Relaxed structures: Im-3m Ta(110) on Cm AlGa3N4(010) [wurtzite (11-20)]

15 cells of Ta(110) on 2 of AlGa3N4(010), with [1-13] along [001]; the film is strained by +1.6% and −3.8% in the plane and +1.4% along its normal. The learned potential PET-MAD placed the film on the substrate, for up to three pairs of terminations. DFT then relaxed up to 6 Å on each side of the interface, with the rest of the substrate held and the rest of the film rigid, and the same atoms of each slab alone.

The interface (Al24Ga72N96Ta75), relaxed in r2SCAN+rVV10:
267
Lattice="5.4754 0 0 0.0019 20.5485 0 0 0 43.2" pbc="T T F"
N 0.877 0.645 7.159
N 0.904 5.853 7.202
N 2.712 8.364 7.215
N 0.878 10.92 7.159
N 0.905 16.127 7.202
N 2.713 18.639 7.215
N 2.756 3.216 7.267
N 2.757 13.491 7.267
Ga 1.083 2.449 7.424
Ga 2.538 5.029 7.409
Al 1.093 7.612 7.442
Ga 2.558 10.172 7.411
Ga 1.083 12.723 7.424
Ga 2.539 15.303 7.409
Al 1.094 17.886 7.442
Ga 2.558 20.446 7.411
Ga 5.45 0.002 8.728
Ga 5.462 5.155 8.728
Ga 3.67 7.72 8.739
Ga 5.451 10.276 8.728
Ga 5.463 15.429 8.728
Ga 3.671 17.995 8.739
N 3.646 0.691 8.768
Al 3.665 2.589 8.76
N 5.436 3.203 8.778
N 3.65 5.781 8.77
N 0.036 8.324 8.793
N 3.647 10.965 8.768
Al 3.666 12.863 8.76
N 5.436 13.478 8.778
N 3.65 16.055 8.77
N 0.037 18.598 8.793
N 0.9 0.633 10.348
N 0.901 10.908 10.348
Ga 2.737 0.014 10.385
Ga 0.919 2.582 10.386
N 2.783 3.173 10.367
Ga 2.731 5.136 10.379
N 0.909 5.814 10.353
Al 0.922 7.716 10.385
N 2.714 8.336 10.361
Ga 2.739 10.288 10.385
Ga 0.92 12.856 10.386
N 2.785 13.447 10.367
Ga 2.732 15.41 10.379
N 0.91 16.088 10.353
Al 0.923 17.991 10.385
N 2.715 18.61 10.361
Ga 0 -0.001 11.942
N 3.658 0.689 11.942
Al 3.653 2.587 11.942
N 5.441 3.205 11.942
Ga 0.01 5.158 11.942
N 3.652 5.774 11.942
Ga 3.652 7.718 11.942
N 0.042 8.312 11.942
Ga 0.001 10.273 11.942
N 3.659 10.964 11.942
Al 3.654 12.861 11.942
N 5.442 13.48 11.942
Ga 0.011 15.432 11.942
N 3.653 16.049 11.942
Ga 3.653 17.992 11.942
N 0.042 18.586 11.942
Ga 2.747 0.021 13.523
N 0.914 0.637 13.523
Ga 0.914 2.581 13.523
N 2.779 3.175 13.523
Ga 2.738 5.136 13.523
N 0.921 5.827 13.523
Al 0.916 7.724 13.523
N 2.704 8.342 13.523
Ga 2.748 10.295 13.523
N 0.915 10.912 13.523
Ga 0.915 12.855 13.523
N 2.78 13.449 13.523
Ga 2.739 15.41 13.523
N 0.922 16.101 13.523
Al 0.917 17.998 13.523
N 2.704 18.617 13.523
Ga 0 -0.001 15.103
N 3.658 0.689 15.103
Al 3.653 2.587 15.103
N 5.441 3.205 15.103
Ga 0.01 5.158 15.103
N 3.652 5.774 15.103
Ga 3.652 7.718 15.103
N 0.042 8.312 15.103
Ga 0.001 10.273 15.103
N 3.659 10.964 15.103
Al 3.654 12.861 15.103
N 5.442 13.48 15.103
Ga 0.011 15.432 15.103
N 3.653 16.049 15.103
Ga 3.653 17.992 15.103
N 0.042 18.586 15.103
Ga 2.747 0.021 16.684
N 0.914 0.637 16.684
Ga 0.914 2.581 16.684
N 2.779 3.175 16.684
Ga 2.738 5.136 16.684
N 0.921 5.827 16.684
Al 0.916 7.724 16.684
N 2.704 8.342 16.684
Ga 2.748 10.295 16.684
N 0.915 10.912 16.684
Ga 0.915 12.855 16.684
N 2.78 13.449 16.684
Ga 2.739 15.41 16.684
N 0.922 16.101 16.684
Al 0.917 17.998 16.684
N 2.704 18.617 16.684
Ga 0 -0.001 18.265
N 3.658 0.689 18.265
Al 3.653 2.587 18.265
N 5.441 3.205 18.265
Ga 0.01 5.158 18.265
N 3.652 5.774 18.265
Ga 3.652 7.718 18.265
N 0.042 8.312 18.265
Ga 0.001 10.273 18.265
N 3.659 10.964 18.265
Al 3.654 12.861 18.265
N 5.442 13.48 18.265
Ga 0.011 15.432 18.265
N 3.653 16.049 18.265
Ga 3.653 17.992 18.265
N 0.042 18.586 18.265
N 0.917 0.657 19.831
Al 0.911 7.716 19.842
N 2.699 8.332 19.835
N 0.924 10.904 19.837
Ga 0.933 12.845 19.814
N 2.778 13.452 19.808
Ga 2.728 15.41 19.821
N 0.921 16.101 19.826
Al 0.918 18 19.84
N 2.703 18.629 19.837
Ga 2.747 0.028 19.854
Ga 0.911 2.597 19.882
N 2.783 3.183 19.856
Ga 2.745 5.144 19.88
N 0.916 5.813 19.856
Ga 2.752 10.283 19.855
Al 3.691 12.843 21.341
Ga 0.002 0.004 21.394
Al 3.65 2.594 21.443
Ga 0.006 5.156 21.45
Ga 3.643 7.72 21.415
N 0.015 8.321 21.403
Ga 0.006 10.271 21.417
N 3.671 10.952 21.435
N 5.465 13.47 21.37
Ga 5.462 15.419 21.385
N 3.646 16.054 21.376
Ga 3.648 17.991 21.42
N 0.027 18.601 21.398
N 3.661 0.689 21.453
N 5.448 3.209 21.512
N 3.648 5.778 21.5
N 0.955 0.666 22.936
N 2.659 8.402 22.93
Ga 0.978 12.831 22.923
N 2.802 13.442 22.859
Ga 2.695 15.39 22.912
N 0.906 16.112 22.925
N 2.77 3.212 23.008
N 0.95 5.877 22.971
Al 0.874 7.784 22.987
N 0.934 10.899 22.984
Al 0.886 17.993 22.989
N 2.675 18.585 22.991
Ga 2.769 20.516 23.035
Ga 2.767 5.161 23.148
Ga 2.784 10.366 23.091
Ga 0.899 2.601 23.164
Al 3.762 12.973 24.38
N 0.08 13.514 24.43
Ga 0.079 0.003 24.459
Al 3.592 2.537 24.548
Ga 0.058 15.498 24.534
N 3.592 15.895 24.487
N 5.412 18.589 24.482
Ga 3.383 7.878 24.584
N 5.454 8.235 24.62
Ga 3.536 17.918 24.637
N 3.606 0.636 24.686
Ga 0.173 5.662 24.687
Ga 0.148 10.363 24.66
N 3.694 11.051 24.712
N 3.583 5.754 24.869
N 0.009 2.861 24.961
Ta 0.609 13.628 26.42
Ta 3.164 15.267 26.404
Ta 2.393 0.15 26.476
Ta 1.257 8.309 26.497
Ta 5.342 18.986 26.541
Ta 4.939 1.307 26.64
Ta 1.827 2.841 26.64
Ta 4.53 4.137 26.582
Ta 3.78 9.76 26.632
Ta 1.864 5.603 26.683
Ta 4.327 6.968 26.768
Ta 3.384 12.459 26.9
Ta 1.003 10.969 27.067
Ta 0.35 16.328 27.072
Ta 2.631 18.041 27.116
Ta 0.932 0.759 29.032
Ta 3.462 2.112 29.003
Ta 0.556 3.461 29.006
Ta 3.151 4.848 29.039
Ta 2.78 7.576 29.05
Ta 5.329 8.959 29.031
Ta 4.586 14.44 28.996
Ta 3.836 19.954 29.013
Ta 0.253 6.209 29.057
Ta 4.926 11.713 29.145
Ta 1.989 13.059 29.13
Ta 2.454 10.323 29.156
Ta 1.757 15.803 29.175
Ta 4.231 17.19 29.172
Ta 1.213 18.576 29.217
Ta 2.4 0.06 31.441
Ta 4.956 1.43 31.441
Ta 2.036 2.799 31.441
Ta 4.591 4.169 31.441
Ta 1.671 5.539 31.441
Ta 4.226 6.909 31.441
Ta 1.306 8.279 31.441
Ta 3.861 9.649 31.441
Ta 0.941 11.019 31.441
Ta 3.497 12.389 31.441
Ta 0.577 13.759 31.441
Ta 3.132 15.129 31.441
Ta 0.212 16.498 31.441
Ta 2.767 17.868 31.441
Ta 5.322 19.238 31.441
Ta 0.939 0.744 33.827
Ta 3.494 2.114 33.827
Ta 0.574 3.484 33.827
Ta 3.13 4.854 33.827
Ta 0.209 6.224 33.827
Ta 2.765 7.594 33.827
Ta 5.32 8.963 33.827
Ta 2.4 10.333 33.827
Ta 4.955 11.703 33.827
Ta 2.035 13.073 33.827
Ta 4.591 14.443 33.827
Ta 1.671 15.813 33.827
Ta 4.226 17.183 33.827
Ta 1.306 18.553 33.827
Ta 3.861 19.923 33.827
Ta 2.397 0.062 36.071
Ta 4.952 1.432 36.071
Ta 2.032 2.802 36.071
Ta 4.587 4.172 36.071
Ta 1.667 5.542 36.071
Ta 4.223 6.912 36.071
Ta 1.302 8.282 36.071
Ta 3.858 9.652 36.071
Ta 0.938 11.022 36.071
Ta 3.493 12.391 36.071
Ta 0.573 13.761 36.071
Ta 3.128 15.131 36.071
Ta 0.208 16.501 36.071
Ta 2.764 17.871 36.071
Ta 5.319 19.241 36.071

The strained slab of Im-3m Ta(110) alone (Ta75), relaxed in r2SCAN+rVV10:
75
Lattice="5.4754 0 0 0.0019 20.5485 0 0 0 22.4" pbc="T T F"
Ta 2.403 0.028 6.567
Ta 4.958 1.398 6.567
Ta 2.038 2.767 6.567
Ta 4.593 4.137 6.567
Ta 1.673 5.507 6.567
Ta 4.229 6.877 6.567
Ta 1.308 8.247 6.567
Ta 3.863 9.617 6.567
Ta 0.944 10.987 6.567
Ta 3.5 12.357 6.567
Ta 0.579 13.727 6.567
Ta 3.134 15.097 6.567
Ta 0.214 16.466 6.567
Ta 2.769 17.836 6.567
Ta 5.324 19.206 6.567
Ta 0.943 0.713 8.847
Ta 3.498 2.083 8.847
Ta 0.578 3.453 8.847
Ta 3.133 4.822 8.847
Ta 0.213 6.192 8.847
Ta 2.769 7.562 8.847
Ta 5.324 8.932 8.847
Ta 2.404 10.302 8.847
Ta 4.96 11.672 8.847
Ta 2.039 13.042 8.847
Ta 4.594 14.412 8.847
Ta 1.674 15.781 8.847
Ta 4.23 17.151 8.847
Ta 1.31 18.521 8.847
Ta 3.865 19.891 8.848
Ta 2.403 0.026 11.2
Ta 4.958 1.396 11.2
Ta 2.038 2.766 11.2
Ta 4.594 4.136 11.2
Ta 1.674 5.506 11.2
Ta 4.229 6.875 11.2
Ta 1.309 8.245 11.2
Ta 3.864 9.615 11.2
Ta 0.944 10.985 11.2
Ta 3.499 12.355 11.2
Ta 0.579 13.725 11.2
Ta 3.135 15.095 11.2
Ta 0.215 16.465 11.2
Ta 2.77 17.835 11.2
Ta 5.325 19.205 11.2
Ta 0.942 0.711 13.587
Ta 3.497 2.08 13.587
Ta 0.577 3.45 13.587
Ta 3.132 4.82 13.587
Ta 0.212 6.19 13.587
Ta 2.768 7.56 13.587
Ta 5.323 8.93 13.587
Ta 2.403 10.3 13.587
Ta 4.958 11.67 13.587
Ta 2.038 13.04 13.587
Ta 4.593 14.409 13.587
Ta 1.673 15.779 13.587
Ta 4.229 17.149 13.587
Ta 1.309 18.519 13.587
Ta 3.864 19.889 13.587
Ta 2.4 0.029 15.83
Ta 4.955 1.399 15.83
Ta 2.035 2.769 15.83
Ta 4.59 4.138 15.83
Ta 1.67 5.508 15.83
Ta 4.226 6.878 15.83
Ta 1.305 8.248 15.83
Ta 3.861 9.618 15.83
Ta 0.941 10.988 15.83
Ta 3.496 12.358 15.83
Ta 0.576 13.728 15.83
Ta 3.131 15.098 15.83
Ta 0.211 16.468 15.83
Ta 2.766 17.837 15.83
Ta 5.322 19.207 15.83
